Relaxed surfaces of SrCu4P3 (P4/mmm)

Miller indices refer to the conventional cell with roughly a = 4.1 Å, c = 7.5 Å. A slab's termination, or an adsorbate's site, needn't be the most stable one. Unless it was free, the lattice is the bulk crystal's, which may come from another functional.

A (102) slab (12 Cu, 9 P and 3 Sr atoms), relaxed in RPBE:
24
Lattice="4.1361 0 0 0 11.207 0 0 0 22.9165" pbc="T T F"
P 2.068 10.348 8.145
Cu 2.068 1.409 8.393
Cu 0 4.794 8.545
Sr 0 8.139 8.473
P 0 2.482 8.784
Cu 0 0.014 8.922
P 2.068 5.854 8.981
Cu 2.068 3.538 9.634
Cu 2.068 9.821 10.457
P 2.068 7.369 10.814
Cu 0 1.879 11.108
Sr 0 5.101 11.458
P 0 10.705 11.458
Cu 0 8.323 11.808
P 2.068 2.833 12.103
Cu 2.068 0.382 12.459
Cu 2.068 6.664 13.283
P 2.068 4.348 13.936
Cu 0 10.189 13.995
P 0 7.72 14.133
Sr 0 2.063 14.443
Cu 0 5.409 14.371
Cu 2.068 8.793 14.524
P 2.068 11.061 14.772

A (102) slab with CO added as an adsorbate (1 C, 24 Cu, 1 O, 18 P and 6 Sr atoms), relaxed in RPBE with the first 26 atoms held:
50
Lattice="8.2722 0 0 0 11.207 0 0 0 22.9165" pbc="T T F"
P 2.068 10.348 6.895
P 6.204 10.348 6.895
Cu 2.068 1.409 7.143
Cu 6.204 1.409 7.143
Sr 0 8.139 7.223
Sr 4.136 8.139 7.223
Cu 0 4.794 7.295
Cu 4.136 4.794 7.295
P 0 2.482 7.534
P 4.136 2.482 7.534
Cu 0 0.014 7.672
Cu 4.136 0.014 7.672
P 2.068 5.854 7.731
P 6.204 5.854 7.731
Cu 2.068 3.538 8.384
Cu 6.204 3.538 8.384
Cu 2.068 9.821 9.207
Cu 6.204 9.821 9.207
P 2.068 7.369 9.564
P 6.204 7.369 9.564
Cu 0 1.879 9.858
Cu 4.136 1.879 9.858
Sr 0 5.101 10.208
Sr 4.136 5.101 10.208
P 0 10.705 10.208
P 4.136 10.705 10.208
Cu 0 8.335 10.48
Cu 4.136 8.327 10.543
P 2.071 2.817 10.823
P 6.201 2.817 10.823
Cu 2.069 0.374 11.204
Cu 6.203 0.374 11.204
Cu 2.035 6.592 12.117
Cu 6.237 6.592 12.117
P 2.076 4.291 12.639
P 6.196 4.291 12.639
Cu 0 10.153 12.747
Cu 4.136 10.156 12.707
P 0 7.716 12.765
P 4.136 7.681 12.856
Cu 4.136 5.364 13.112
Sr 0 2.024 13.174
Sr 4.136 2.024 13.183
Cu 2.074 8.758 13.273
Cu 6.198 8.758 13.273
Cu 0 5.352 13.44
P 2.068 11.027 13.509
P 6.204 11.026 13.509
C 0 5.448 15.311
O 8.271 5.573 16.456

A (102) slab with CO added as an adsorbate (1 C, 24 Cu, 1 O, 18 P and 6 Sr atoms), relaxed in RPBE with the first 26 atoms held:
50
Lattice="8.2722 0 0 0 11.207 0 0 0 22.9165" pbc="T T F"
P 2.068 10.348 6.895
P 6.204 10.348 6.895
Cu 2.068 1.409 7.143
Cu 6.204 1.409 7.143
Sr 0 8.139 7.223
Sr 4.136 8.139 7.223
Cu 0 4.794 7.295
Cu 4.136 4.794 7.295
P 0 2.482 7.534
P 4.136 2.482 7.534
Cu 0 0.014 7.672
Cu 4.136 0.014 7.672
P 2.068 5.854 7.731
P 6.204 5.854 7.731
Cu 2.068 3.538 8.384
Cu 6.204 3.538 8.384
Cu 2.068 9.821 9.207
Cu 6.204 9.821 9.207
P 2.068 7.369 9.564
P 6.204 7.369 9.564
Cu 0 1.879 9.858
Cu 4.136 1.879 9.858
Sr 0 5.101 10.208
Sr 4.136 5.101 10.208
P 0 10.705 10.208
P 4.136 10.705 10.208
Cu 0.019 8.306 10.595
Cu 4.117 8.306 10.595
P 6.204 2.824 10.843
P 2.068 2.885 10.851
Cu 2.068 0.528 11.002
Cu 6.204 0.399 11.21
Cu 2.068 6.657 11.964
Cu 6.204 6.718 12.01
Cu 4.253 10.111 12.601
Cu 8.155 10.111 12.601
P 2.068 4.341 12.696
P 6.204 4.365 12.671
P 4.146 7.702 12.94
P 8.263 7.702 12.94
Cu 0.002 5.403 13.117
Cu 4.134 5.403 13.117
Sr 4.176 2.091 13.165
Sr 8.232 2.091 13.165
Cu 2.068 8.681 13.357
P 2.068 10.952 13.394
Cu 6.204 8.77 13.455
P 6.204 11.085 13.536
C 2.068 0.535 14.866
O 2.068 1.139 15.904
